Relaxed structures from a DFT study of cyclo[C(CH2CH3)(O)CCCHCH] adsorbed on Ru(10-15)

They can include metastable forms and reference structures, such as a clean host or a free molecule. Learned potentials proposed many of the starting structures, and made any amorphous part.

A slab (C7H7ORu80), relaxed in rev-vdW-DF2 with the first 40 atoms held:
95
Lattice="12.5651 0 0 -1.1695 10.7792 0 0 0 25" pbc="T T F"
Ru 6.883 0.747 6
Ru 6.591 3.442 6
Ru 6.299 6.136 6
Ru 6.006 8.831 6
Ru 0.308 0.034 6.134
Ru 0.016 2.728 6.134
Ru -0.276 5.423 6.134
Ru -0.569 8.118 6.134
Ru 4.544 1.856 6.803
Ru 4.252 4.551 6.803
Ru 3.96 7.246 6.803
Ru 3.667 9.941 6.803
Ru 10.535 1.143 6.937
Ru 10.242 3.838 6.937
Ru 9.95 6.533 6.937
Ru 9.657 9.227 6.937
Ru 2.498 0.271 7.607
Ru 2.205 2.966 7.607
Ru 1.913 5.661 7.607
Ru 1.621 8.355 7.607
Ru 8.196 2.252 7.741
Ru 7.903 4.947 7.741
Ru 7.611 7.642 7.741
Ru 7.318 10.337 7.741
Ru 0.159 1.381 8.411
Ru -0.134 4.075 8.411
Ru -0.426 6.77 8.411
Ru -0.718 9.465 8.411
Ru 6.149 0.667 8.544
Ru 5.857 3.362 8.544
Ru 5.564 6.057 8.544
Ru 5.272 8.752 8.544
Ru 10.385 2.49 9.214
Ru 10.092 5.185 9.214
Ru 9.8 7.88 9.214
Ru 9.508 10.574 9.214
Ru 3.81 1.777 9.348
Ru 3.518 4.471 9.348
Ru 3.225 7.166 9.348
Ru 2.933 9.861 9.348
Ru 8.333 0.921 10.011
Ru 8.072 3.597 10.036
Ru 7.768 6.301 10.023
Ru 7.446 8.988 9.995
Ru 1.763 0.191 10.114
Ru 1.471 2.892 10.111
Ru 1.179 5.574 10.12
Ru 0.894 8.277 10.111
Ru 5.979 2.027 10.767
Ru 5.712 4.706 10.799
Ru 5.414 7.396 10.81
Ru 5.124 10.095 10.802
Ru 11.994 1.281 10.931
Ru 11.104 9.366 10.933
Ru 11.682 3.991 10.955
Ru 11.375 6.695 10.951
Ru 3.923 0.42 11.637
Ru 3.634 3.119 11.649
Ru 3.348 5.819 11.633
Ru 3.05 8.496 11.628
Ru 9.332 5.127 11.743
Ru 8.771 10.529 11.697
Ru 9.041 7.802 11.763
Ru 9.596 2.419 11.851
Ru 1.591 1.562 12.332
Ru 1.291 4.226 12.342
Ru 0.995 6.92 12.325
Ru 0.724 9.609 12.336
Ru 7.534 0.774 12.525
Ru 7.238 3.516 12.475
Ru 6.956 6.17 12.484
Ru 6.632 8.875 12.59
Ru 11.893 2.612 13.096
Ru 11.616 5.38 13.093
Ru 11.337 8.014 13.126
Ru 11.11 10.749 13.12
Ru 5.31 1.923 13.219
Ru 5.008 4.625 13.234
Ru 4.713 7.313 13.242
Ru 4.372 10.005 13.235
C 8.502 9.399 13.48
C 7.879 10.716 13.627
O 10.118 2.096 13.972
C 9.728 9.388 14.336
C 9.834 0.809 14.62
H 9.993 8.498 14.946
C 9.923 10.742 14.861
H 8.212 1.778 15.603
H 11.662 0.123 15.784
C 9.062 1.14 15.9
H 6.726 10.081 16.019
H 9.723 1.753 16.537
C 7.395 10.685 16.651
H 8.225 10.04 16.974
H 8.004 0.203 17.548

A slab (C7H7ORu80), relaxed in rev-vdW-DF2 with the first 40 atoms held:
95
Lattice="12.5651 0 0 -1.1695 10.7792 0 0 0 25" pbc="T T F"
Ru 6.883 0.747 6
Ru 6.591 3.442 6
Ru 6.299 6.136 6
Ru 6.006 8.831 6
Ru 0.308 0.034 6.134
Ru 0.016 2.728 6.134
Ru -0.276 5.423 6.134
Ru -0.569 8.118 6.134
Ru 4.544 1.856 6.803
Ru 4.252 4.551 6.803
Ru 3.96 7.246 6.803
Ru 3.667 9.941 6.803
Ru 10.535 1.143 6.937
Ru 10.242 3.838 6.937
Ru 9.95 6.533 6.937
Ru 9.657 9.227 6.937
Ru 2.498 0.271 7.607
Ru 2.205 2.966 7.607
Ru 1.913 5.661 7.607
Ru 1.621 8.355 7.607
Ru 8.196 2.252 7.741
Ru 7.903 4.947 7.741
Ru 7.611 7.642 7.741
Ru 7.318 10.337 7.741
Ru 0.159 1.381 8.411
Ru -0.134 4.075 8.411
Ru -0.426 6.77 8.411
Ru -0.718 9.465 8.411
Ru 6.149 0.667 8.544
Ru 5.857 3.362 8.544
Ru 5.564 6.057 8.544
Ru 5.272 8.752 8.544
Ru 10.385 2.49 9.214
Ru 10.092 5.185 9.214
Ru 9.8 7.88 9.214
Ru 9.508 10.574 9.214
Ru 3.81 1.777 9.348
Ru 3.518 4.471 9.348
Ru 3.225 7.166 9.348
Ru 2.933 9.861 9.348
Ru 8.327 0.909 10.007
Ru 8.05 3.617 10.025
Ru 7.772 6.291 10.032
Ru 7.464 8.989 10.012
Ru 1.768 0.197 10.114
Ru 1.474 2.887 10.115
Ru 1.177 5.585 10.109
Ru 0.894 8.275 10.117
Ru 6 2.003 10.8
Ru 5.68 4.727 10.767
Ru 5.422 7.402 10.799
Ru 5.108 10.083 10.788
Ru 11.97 1.281 10.929
Ru 11.703 3.975 10.937
Ru 11.392 6.69 10.95
Ru 11.093 9.383 10.944
Ru 3.935 0.416 11.633
Ru 3.639 3.111 11.642
Ru 3.339 5.813 11.65
Ru 3.057 8.519 11.641
Ru 9.04 7.82 11.73
Ru 8.765 10.477 11.7
Ru 9.612 2.43 11.766
Ru 9.319 5.139 11.829
Ru 1.579 1.535 12.338
Ru 1.309 4.25 12.331
Ru 1.006 6.928 12.337
Ru 0.692 9.62 12.327
Ru 7.225 3.496 12.525
Ru 6.945 6.217 12.475
Ru 6.671 8.88 12.475
Ru 7.597 0.778 12.564
Ru 11.936 2.652 13.134
Ru 11.654 5.326 13.08
Ru 11.324 8.072 13.091
Ru 11.031 10.721 13.112
Ru 5.275 1.924 13.238
Ru 5.008 4.625 13.227
Ru 4.72 7.33 13.232
Ru 4.446 10.03 13.233
C 9.167 1.573 13.704
C 8.723 2.924 13.742
O 9.88 5.024 13.982
C 10.456 1.506 14.451
C 9.57 3.777 14.666
C 10.781 2.853 14.907
H 10.776 0.603 14.999
H 8.024 4.842 15.667
H 11.398 3.014 15.799
C 8.844 4.165 15.961
H 7.565 2.41 16.153
H 9.549 4.753 16.572
C 8.295 2.978 16.75
H 9.094 2.284 17.053
H 7.79 3.326 17.661

A slab (C7H7ORu80), relaxed in rev-vdW-DF2 with the first 40 atoms held:
95
Lattice="12.5651 0 0 -1.1695 10.7792 0 0 0 25" pbc="T T F"
Ru 6.883 0.747 6
Ru 6.591 3.442 6
Ru 6.299 6.136 6
Ru 6.006 8.831 6
Ru 0.308 0.034 6.134
Ru 0.016 2.728 6.134
Ru -0.276 5.423 6.134
Ru -0.569 8.118 6.134
Ru 4.544 1.856 6.803
Ru 4.252 4.551 6.803
Ru 3.96 7.246 6.803
Ru 3.667 9.941 6.803
Ru 10.535 1.143 6.937
Ru 10.242 3.838 6.937
Ru 9.95 6.533 6.937
Ru 9.657 9.227 6.937
Ru 2.498 0.271 7.607
Ru 2.205 2.966 7.607
Ru 1.913 5.661 7.607
Ru 1.621 8.355 7.607
Ru 8.196 2.252 7.741
Ru 7.903 4.947 7.741
Ru 7.611 7.642 7.741
Ru 7.318 10.337 7.741
Ru 0.159 1.381 8.411
Ru -0.134 4.075 8.411
Ru -0.426 6.77 8.411
Ru -0.718 9.465 8.411
Ru 6.149 0.667 8.544
Ru 5.857 3.362 8.544
Ru 5.564 6.057 8.544
Ru 5.272 8.752 8.544
Ru 10.385 2.49 9.214
Ru 10.092 5.185 9.214
Ru 9.8 7.88 9.214
Ru 9.508 10.574 9.214
Ru 3.81 1.777 9.348
Ru 3.518 4.471 9.348
Ru 3.225 7.166 9.348
Ru 2.933 9.861 9.348
Ru 8.328 0.91 10.008
Ru 8.052 3.618 10.029
Ru 7.772 6.291 10.031
Ru 7.463 8.989 10.012
Ru 1.768 0.197 10.114
Ru 1.474 2.887 10.114
Ru 1.177 5.585 10.108
Ru 0.894 8.276 10.117
Ru 5.999 2.003 10.799
Ru 5.682 4.727 10.768
Ru 5.421 7.402 10.798
Ru 5.107 10.083 10.786
Ru 11.97 1.28 10.928
Ru 11.702 3.977 10.936
Ru 11.392 6.69 10.949
Ru 11.094 9.383 10.943
Ru 3.936 0.417 11.633
Ru 3.639 3.112 11.643
Ru 3.339 5.814 11.649
Ru 3.057 8.519 11.641
Ru 9.04 7.82 11.73
Ru 8.766 10.476 11.698
Ru 9.607 2.431 11.777
Ru 9.321 5.14 11.83
Ru 1.579 1.535 12.337
Ru 1.31 4.25 12.331
Ru 1.006 6.927 12.337
Ru 0.692 9.62 12.327
Ru 7.228 3.496 12.519
Ru 6.945 6.223 12.473
Ru 6.671 8.884 12.474
Ru 7.605 0.779 12.565
Ru 11.937 2.651 13.128
Ru 11.656 5.329 13.08
Ru 11.324 8.072 13.091
Ru 11.029 10.722 13.11
Ru 5.276 1.926 13.238
Ru 5.002 4.625 13.23
Ru 4.719 7.332 13.229
Ru 4.447 10.032 13.231
C 9.144 1.601 13.726
C 8.707 2.954 13.777
O 9.883 5.041 13.995
C 10.444 1.519 14.451
C 9.585 3.799 14.684
C 10.792 2.861 14.899
H 10.764 0.612 14.991
H 7.968 5.999 15.443
H 6.899 4.576 15.468
H 11.419 3.016 15.784
C 8.959 4.152 16.044
C 7.74 5.067 15.984
H 8.707 3.205 16.55
H 9.756 4.632 16.639
H 7.407 5.332 16.999

A slab (C7H7ORu80), relaxed in rev-vdW-DF2 with the first 40 atoms held:
95
Lattice="12.5651 0 0 -1.1695 10.7792 0 0 0 25" pbc="T T F"
Ru 6.883 0.747 6
Ru 6.591 3.442 6
Ru 6.299 6.136 6
Ru 6.006 8.831 6
Ru 0.308 0.034 6.134
Ru 0.016 2.728 6.134
Ru -0.276 5.423 6.134
Ru -0.569 8.118 6.134
Ru 4.544 1.856 6.803
Ru 4.252 4.551 6.803
Ru 3.96 7.246 6.803
Ru 3.667 9.941 6.803
Ru 10.535 1.143 6.937
Ru 10.242 3.838 6.937
Ru 9.95 6.533 6.937
Ru 9.657 9.227 6.937
Ru 2.498 0.271 7.607
Ru 2.205 2.966 7.607
Ru 1.913 5.661 7.607
Ru 1.621 8.355 7.607
Ru 8.196 2.252 7.741
Ru 7.903 4.947 7.741
Ru 7.611 7.642 7.741
Ru 7.318 10.337 7.741
Ru 0.159 1.381 8.411
Ru -0.134 4.075 8.411
Ru -0.426 6.77 8.411
Ru -0.718 9.465 8.411
Ru 6.149 0.667 8.544
Ru 5.857 3.362 8.544
Ru 5.564 6.057 8.544
Ru 5.272 8.752 8.544
Ru 10.385 2.49 9.214
Ru 10.092 5.185 9.214
Ru 9.8 7.88 9.214
Ru 9.508 10.574 9.214
Ru 3.81 1.777 9.348
Ru 3.518 4.471 9.348
Ru 3.225 7.166 9.348
Ru 2.933 9.861 9.348
Ru 8.343 0.922 10.026
Ru 8.064 3.597 10.031
Ru 7.757 6.294 10.012
Ru 7.45 8.993 10.008
Ru 1.766 0.192 10.115
Ru 1.47 2.89 10.109
Ru 1.186 5.581 10.117
Ru 0.891 8.281 10.114
Ru 5.972 2.033 10.767
Ru 5.714 4.707 10.799
Ru 5.4 7.388 10.788
Ru 5.123 10.087 10.8
Ru 11.995 1.281 10.937
Ru 11.684 3.996 10.949
Ru 11.386 6.688 10.944
Ru 11.093 9.365 10.929
Ru 3.931 0.417 11.642
Ru 3.631 3.119 11.65
Ru 3.349 5.824 11.641
Ru 3.058 8.501 11.633
Ru 9.332 5.125 11.73
Ru 9.058 7.781 11.7
Ru 9.611 2.444 11.826
Ru 8.732 10.513 11.769
Ru 1.602 1.555 12.332
Ru 1.299 4.232 12.337
Ru 0.984 6.925 12.327
Ru 0.701 9.62 12.338
Ru 7.517 0.803 12.523
Ru 7.237 3.524 12.475
Ru 6.964 6.187 12.475
Ru 6.724 8.863 12.565
Ru 11.948 2.634 13.079
Ru 11.617 5.377 13.091
Ru 11.323 8.026 13.111
Ru 11.057 10.736 13.133
Ru 5.299 1.931 13.227
Ru 5.012 4.636 13.231
Ru 4.739 7.336 13.232
Ru 4.398 10.009 13.238
C 8.281 9.669 13.715
C 9.008 0.241 13.752
O 10.165 2.339 13.972
C 9.571 9.603 14.457
C 9.861 1.098 14.666
C 11.073 0.171 14.906
H 9.894 8.702 15.005
H 8.189 1.966 15.666
H 11.7 0.329 15.79
C 9.13 1.472 15.963
H 10.2 3.32 16.367
H 8.853 0.535 16.477
C 9.938 2.385 16.882
H 10.87 1.91 17.223
H 9.353 2.642 17.776

A slab (C7H7ORu80), relaxed in rev-vdW-DF2 with the first 40 atoms held:
95
Lattice="12.5651 0 0 -1.1695 10.7792 0 0 0 25" pbc="T T F"
Ru 6.883 0.747 6
Ru 6.591 3.442 6
Ru 6.299 6.136 6
Ru 6.006 8.831 6
Ru 0.308 0.034 6.134
Ru 0.016 2.728 6.134
Ru -0.276 5.423 6.134
Ru -0.569 8.118 6.134
Ru 4.544 1.856 6.803
Ru 4.252 4.551 6.803
Ru 3.96 7.246 6.803
Ru 3.667 9.941 6.803
Ru 10.535 1.143 6.937
Ru 10.242 3.838 6.937
Ru 9.95 6.533 6.937
Ru 9.657 9.227 6.937
Ru 2.498 0.271 7.607
Ru 2.205 2.966 7.607
Ru 1.913 5.661 7.607
Ru 1.621 8.355 7.607
Ru 8.196 2.252 7.741
Ru 7.903 4.947 7.741
Ru 7.611 7.642 7.741
Ru 7.318 10.337 7.741
Ru 0.159 1.381 8.411
Ru -0.134 4.075 8.411
Ru -0.426 6.77 8.411
Ru -0.718 9.465 8.411
Ru 6.149 0.667 8.544
Ru 5.857 3.362 8.544
Ru 5.564 6.057 8.544
Ru 5.272 8.752 8.544
Ru 10.385 2.49 9.214
Ru 10.092 5.185 9.214
Ru 9.8 7.88 9.214
Ru 9.508 10.574 9.214
Ru 3.81 1.777 9.348
Ru 3.518 4.471 9.348
Ru 3.225 7.166 9.348
Ru 2.933 9.861 9.348
Ru 8.341 0.906 10.013
Ru 8.036 3.605 10.008
Ru 7.748 6.297 10.019
Ru 7.458 8.996 10.006
Ru 1.774 0.189 10.121
Ru 1.477 2.89 10.111
Ru 1.183 5.583 10.121
Ru 0.886 8.279 10.113
Ru 5.984 2.001 10.786
Ru 5.715 4.708 10.805
Ru 5.394 7.415 10.778
Ru 5.13 10.098 10.798
Ru 11.972 1.297 10.938
Ru 11.677 3.975 10.932
Ru 11.405 6.682 10.955
Ru 11.105 9.371 10.96
Ru 3.934 0.433 11.647
Ru 3.648 3.115 11.643
Ru 3.351 5.812 11.646
Ru 9.647 2.391 11.693
Ru 9.058 7.83 11.693
Ru 3.05 8.508 11.656
Ru 8.75 10.499 11.729
Ru 9.332 5.144 11.77
Ru 1.574 1.533 12.324
Ru 1.287 4.229 12.339
Ru 0.998 6.937 12.337
Ru 0.706 9.623 12.338
Ru 7.554 0.803 12.473
Ru 6.676 8.912 12.466
Ru 7.313 3.493 12.569
Ru 6.991 6.216 12.557
Ru 12.189 0.001 13.096
Ru 11.894 2.619 13.111
Ru 11.668 5.323 13.138
Ru 11.29 8 13.133
Ru 5.335 1.954 13.233
Ru 5.007 4.632 13.239
Ru 4.734 7.324 13.231
Ru 4.441 10.027 13.23
C 8.858 4.317 13.696
C 8.57 5.724 13.774
C 10.132 4.057 14.422
O 10.026 7.647 14.541
H 10.378 3.073 14.862
C 9.484 6.371 14.853
C 10.585 5.304 14.98
H 6.835 7.322 15.457
H 11.258 5.35 15.843
H 8.04 8.556 15.887
C 8.719 6.509 16.189
C 7.63 7.577 16.177
H 8.295 5.522 16.44
H 9.472 6.746 16.961
H 7.172 7.672 17.172
